Relaxed surfaces of NiSe2 (Pnnm)

Miller indices refer to the conventional cell with roughly a = 4.8 Å, b = 5.9 Å, c = 3.6 Å. A slab's termination, or an adsorbate's site, needn't be the most stable one. Unless it was free, the lattice is the bulk crystal's, which may come from another functional.

A (010) slab (6 Ni and 12 Se atoms), relaxed in PBEsol:
18
Lattice="3.6279 0 0 0 4.8471 0 0 0 30.1923" pbc="T T F"
Se 0 1.259 6.94
Ni 1.814 2.398 7.897
Se 0 3.864 8.338
Se 1.814 1.359 9.966
Ni 0 4.807 10.663
Se 1.814 3.416 11.42
Se 0 0.981 12.873
Ni 1.814 2.378 13.628
Se 0 3.773 14.374
Se 1.814 1.35 15.818
Ni 0 4.802 16.565
Se 1.814 3.405 17.319
Se 0 0.993 18.772
Ni 1.814 2.383 19.529
Se 0 3.783 20.226
Se 1.814 1.441 21.855
Ni 0 4.822 22.295
Se 1.814 3.683 23.253

A (120) slab (20 Ni and 40 Se atoms), relaxed in PBEsol:
60
Lattice="7.2557 0 0 0 11.3406 0 0 0 26.5564" pbc="T T F"
Se 1.814 9.523 7.835
Se 1.814 6.65 8.042
Se 5.442 6.654 8.015
Se 0.035 3.878 8.131
Se 3.592 3.878 8.131
Se 5.442 9.621 8.224
Se 3.725 1.482 8.345
Se 7.159 1.482 8.345
Ni 0.004 8.135 8.415
Ni 3.623 8.135 8.415
Ni 1.814 0.29 8.746
Ni 1.814 4.692 9.545
Ni 5.442 4.7 9.503
Se 5.442 10.766 10.542
Ni 3.659 1.098 10.737
Ni 7.225 1.098 10.737
Se 0.004 7.985 10.702
Se 3.624 7.985 10.702
Se 1.814 2.694 10.874
Se 5.442 2.693 10.862
Se 3.635 5.463 10.891
Se 7.249 5.463 10.891
Se 1.814 10.883 10.854
Ni 1.814 8.759 12.013
Ni 5.442 8.823 12.032
Se 3.644 0.84 13.183
Se 7.239 0.84 13.183
Se 1.814 3.65 13.175
Se 5.442 3.655 13.174
Ni 0 5.233 13.278
Ni 3.628 5.233 13.278
Se 1.814 6.811 13.382
Se 5.442 6.816 13.382
Se 0.016 9.626 13.373
Se 3.612 9.626 13.373
Ni 1.814 1.643 14.524
Ni 5.442 1.707 14.543
Se 0.007 5.003 15.665
Se 3.621 5.003 15.665
Se 1.814 7.772 15.695
Se 5.442 7.772 15.683
Se 5.442 10.923 15.703
Ni 0.031 9.368 15.819
Ni 3.597 9.368 15.819
Se 3.632 2.48 15.854
Se 7.252 2.48 15.854
Se 1.814 11.04 16.014
Ni 5.442 5.773 17.012
Ni 1.814 5.766 17.053
Ni 5.442 10.176 17.811
Ni 3.632 2.331 18.141
Ni 7.251 2.331 18.141
Se 0.097 8.984 18.212
Se 3.531 8.984 18.212
Se 1.814 0.845 18.333
Se 3.663 6.588 18.425
Se 7.22 6.588 18.425
Se 1.814 3.811 18.541
Se 5.442 3.815 18.515
Se 5.442 0.943 18.722

A (101) slab (10 Ni and 20 Se atoms), relaxed in PBEsol:
30
Lattice="5.885 0 0 0 6.0544 0 0 0 26.8316" pbc="T T F"
Se 5.092 0.004 6.959
Se 3.735 3.031 6.959
Ni 5.811 2.154 7.722
Ni 3.016 5.181 7.722
Se 2.193 1.398 8.075
Se 0.75 4.426 8.075
Se 5.133 2.138 9.953
Se 3.694 5.166 9.953
Ni 2.928 1.336 10.478
Ni 0.014 4.363 10.478
Se 0.759 0.523 11.115
Se 2.183 3.55 11.115
Se 3.685 1.293 12.794
Se 5.142 4.32 12.794
Ni 0 0.467 13.416
Ni 2.942 3.494 13.416
Se 0.743 2.668 14.038
Se 2.199 5.696 14.038
Se 5.126 0.412 15.717
Se 3.702 3.439 15.717
Ni 5.871 2.626 16.354
Ni 2.957 5.653 16.354
Se 2.191 1.823 16.878
Se 0.751 4.851 16.878
Se 5.135 2.563 18.756
Se 3.692 5.591 18.756
Ni 2.869 1.808 19.11
Ni 0.074 4.835 19.11
Se 0.793 0.931 19.873
Se 2.15 3.958 19.873

A (001) slab (16 Ni and 32 Se atoms), relaxed in PBEsol:
48
Lattice="5.885 0 0 0 9.6941 0 0 0 28.4915" pbc="T T F"
Se 2.097 3.928 7.176
Se 3.788 5.767 7.176
Ni 0 4.847 7.554
Se 0.822 1.344 8.754
Se 5.078 3.21 8.822
Se 0.807 6.484 8.822
Se 5.063 8.351 8.754
Ni 2.811 2.512 8.934
Ni 3.073 7.182 8.934
Ni 0 0 10.561
Se 3.662 1.041 10.585
Ni 0 4.847 10.589
Se 2.223 8.653 10.585
Se 2.16 3.885 10.702
Se 3.725 5.809 10.702
Se 0.729 1.378 12.413
Ni 2.91 2.418 12.429
Se 5.122 3.438 12.426
Se 0.763 6.256 12.426
Ni 2.975 7.276 12.429
Se 5.156 8.316 12.413
Se 3.687 1.024 14.239
Ni 0 4.847 14.227
Se 2.198 8.67 14.239
Ni 0 0 14.264
Se 2.198 3.823 14.253
Se 3.687 5.871 14.253
Se 0.763 1.409 16.065
Ni 2.975 2.429 16.063
Se 5.156 3.469 16.079
Se 0.729 6.225 16.079
Ni 2.91 7.265 16.063
Se 5.122 8.285 16.065
Se 3.725 0.962 17.789
Se 2.16 8.732 17.789
Ni 0 0 17.902
Se 2.223 3.806 17.907
Ni 0 4.847 17.931
Se 3.662 5.888 17.907
Ni 3.073 2.335 19.558
Ni 2.811 7.359 19.558
Se 0.807 1.637 19.67
Se 5.063 3.503 19.738
Se 0.822 6.191 19.738
Se 5.078 8.057 19.67
Ni 0 0 20.937
Se 3.788 0.919 21.316
Se 2.097 8.775 21.316
